Relaxed surfaces of CaGdPd2As2 (Pmn21)

Miller indices refer to the conventional cell with roughly a = 4.3 Å, b = 7.2 Å, c = 7.8 Å. A slab's termination, or an adsorbate's site, needn't be the most stable one. Unless it was free, the lattice is the bulk crystal's, which may come from another functional.

A (011) slab (8 As, 4 Ca, 4 Gd and 8 Pd atoms, net moment 0.1 μB), relaxed in r2SCAN with the first 12 atoms held:
24
Lattice="4.3243 0 0 0 10.4723 0 0 0 23.9212" pbc="T T F"
As 2.162 5.306 10.019
Pd 0 10.229 9.954
Pd 0 4.132 10.71
Gd 2.162 1.957 10.893
Gd 0 7.267 10.972
As 2.162 9.373 11.007
As 0 2.774 12.914
Ca 2.162 4.929 13.022
Ca 0 10.225 13.086
Pd 2.162 8.054 13.231
Pd 2.162 2.005 14.039
As 0 6.945 14.013
Ca 2.162 0.006 7.749
Ca 0 5.395 7.9
As 0 8.439 7.908
As 0 1.994 8.511
Pd 2.162 3.295 8.493
Pd 2.162 7.537 8.803
Pd 0 5.102 15.639
Pd 0 9.061 15.565
As 2.162 10.374 15.692
Gd 0 1.985 16.02
Gd 2.162 7.083 16.072
As 2.162 3.983 16.212

A (010) slab (8 As, 4 Ca, 4 Gd and 8 Pd atoms, net moment 0.2 μB), relaxed in r2SCAN with the first 10 atoms held:
24
Lattice="4.3243 0 0 0 7.6529 0 0 0 29.5785" pbc="T T F"
Pd 0 4.406 12.552
As 2.162 3.062 12.738
As 0 6.889 13.277
Pd 2.162 0.58 13.462
Gd 2.162 5.373 14.74
Ca 0 2.265 14.839
Pd 0 7.087 16.091
As 2.162 0.764 16.388
As 0 4.591 16.775
Pd 2.162 3.261 17.072
Ca 0 2.311 7.928
As 2.162 0.737 9.069
Pd 0 7.11 9.228
As 0 4.586 9.744
Pd 2.162 3.22 9.904
Ca 2.162 6.08 11.117
Gd 0 1.54 11.284
Ca 2.162 6.099 18.268
Gd 0 1.574 18.484
Pd 0 4.412 19.643
As 2.162 3.015 19.923
Pd 2.162 0.504 20.386
As 0 6.893 20.623
Gd 2.162 5.295 21.562

A (021) slab (16 As, 8 Ca, 8 Gd and 16 Pd atoms, net moment 0.2 μB), relaxed in r2SCAN with the first 18 atoms held:
48
Lattice="4.3243 0 0 0 16.8929 0 0 0 27.9621" pbc="T T F"
Pd 0 1.404 11.723
Gd 0 15.165 11.775
As 0 10.292 12.233
As 2.162 0.264 12.46
Ca 2.162 12.307 13.001
Pd 2.162 9.212 13.064
Gd 2.162 3.205 13.296
As 2.162 6.661 13.501
Pd 0 5.33 13.795
Pd 2.162 15.215 14.167
As 0 13.918 14.568
Ca 0 0.431 14.701
Gd 0 8.231 15.014
Pd 0 11.363 14.961
As 0 3.358 15.471
As 2.162 10.223 15.699
Ca 2.162 5.373 16.24
Pd 2.162 2.278 16.303
As 0 10.929 7.977
Ca 0 14.238 8.184
Pd 2.162 12.081 8.343
Gd 0 5.342 8.639
Pd 0 8.464 8.697
As 2.162 7.151 8.961
As 0 0.208 9.203
Pd 2.162 15.899 9.519
Ca 2.162 2.127 9.726
Gd 2.162 9.957 10.105
As 2.162 13.567 10.334
Pd 0 12.181 10.412
Pd 2.162 5.177 10.705
As 0 3.896 11.186
Ca 0 7.293 11.487
Gd 2.162 13.434 16.581
As 2.162 16.709 16.999
Pd 2.162 8.386 17.551
As 0 7.047 17.726
Pd 0 15.683 17.754
Ca 0 10.638 17.873
Gd 0 1.845 18.172
Pd 0 4.853 18.846
As 0 13.42 18.913
As 2.162 3.561 19.098
Pd 2.162 12.133 19.313
Pd 0 8.552 19.732
Ca 2.162 15.227 19.695
Gd 2.162 6.503 19.834
As 2.162 9.667 20.043
